Relaxed structures: Al0.5Ga0.5As/In0.5625Ga0.4375P on GaAs(001)

Each layer is strained to the substrate's lattice, and an alloy is one quasirandom cell.

A superlattice of the two layers (Al12As24Ga23In13P24), relaxed in r2SCAN:
96
Lattice="7.9917 0 0 0 7.9917 0 0 0 34.1621" pbc="T T T"
Ga 4.011 4.01 0.707
Ga 7.975 4.009 0.689
Ga 4.011 7.977 0.711
Al 7.975 7.975 0.66
As 1.983 -0.001 2.087
As 1.993 3.994 2.102
As 5.997 4.009 2.135
As 6.008 7.975 2.121
Al 1.994 1.996 3.514
Al 5.995 1.996 3.527
Al 1.994 5.993 3.512
Ga 5.995 5.992 3.55
As 0.002 1.995 4.943
As 3.992 1.992 4.938
As 3.984 5.998 4.947
As 0.01 5.995 4.952
Al 0.002 0 6.366
Al 3.993 0 6.368
Al 0.002 3.995 6.359
Ga 3.994 3.995 6.364
As 1.996 0.002 7.782
As 1.994 3.993 7.782
As 5.998 3.995 7.779
As 5.994 7.991 7.778
Al 1.994 1.997 9.198
Ga 5.994 1.997 9.202
Ga 1.996 5.992 9.2
Ga 5.995 5.993 9.201
As 0.002 1.988 10.621
As 3.992 1.997 10.605
As 0 6.001 10.627
As 3.995 5.994 10.612
Ga 3.996 0.003 12.023
Ga 0.001 3.993 12.029
Ga 3.996 3.993 12.02
Al 0.001 0.002 12.06
As 2.003 3.991 13.448
As 5.989 3.983 13.437
As 2.02 0.004 13.47
As 5.973 0.012 13.459
Ga 5.969 5.983 14.841
Al 2.025 2.008 14.887
Al 5.966 2.007 14.889
Al 2.025 5.983 14.869
As -0.001 1.976 16.233
As 7.98 6.01 16.198
As 3.996 2.087 16.345
As 4.013 5.912 16.305
Ga 4.019 4.02 17.847
In 7.972 4.01 17.823
In 4.017 7.978 17.888
In 7.966 7.97 17.887
P 2.09 4.082 19.214
P 5.906 3.995 19.293
P 1.995 7.897 19.39
P 5.991 0.008 19.468
In 2.012 2.052 20.73
Ga 5.975 2.059 20.71
Ga 2.013 5.931 20.684
Ga 5.978 5.941 20.687
P 3.998 5.896 22.013
P 7.988 5.884 21.991
P 4.111 2.099 22.14
P 7.874 2.107 22.114
Ga 4.032 4.039 23.478
Ga 7.953 4.036 23.473
In 4.033 7.955 23.488
In 7.948 7.954 23.489
P 1.999 4.005 24.736
P 5.992 4.106 24.858
P 2.006 0.008 24.951
P 5.978 7.886 25.072
In 2.024 2.074 26.382
In 5.976 2.062 26.387
In 2.022 5.935 26.38
Ga 5.981 5.933 26.379
P 4.112 5.873 27.84
P 7.886 5.96 27.75
P 0.005 2.014 27.876
P 4 2.123 27.968
In 7.947 7.942 29.314
In 4.036 7.954 29.306
Ga 4.043 4.04 29.351
In 7.958 4.031 29.36
P 2.104 4.116 30.716
P 5.899 4.002 30.845
P 1.999 7.867 30.781
P 5.987 7.991 30.91
In 2.016 2.012 32.132
Ga 5.968 2.015 32.188
Ga 2.023 5.973 32.174
Ga 5.974 5.98 32.193
P 0.004 5.974 33.491
P 3.996 5.995 33.536
P 4.077 1.996 33.6
P 7.903 2.012 33.557
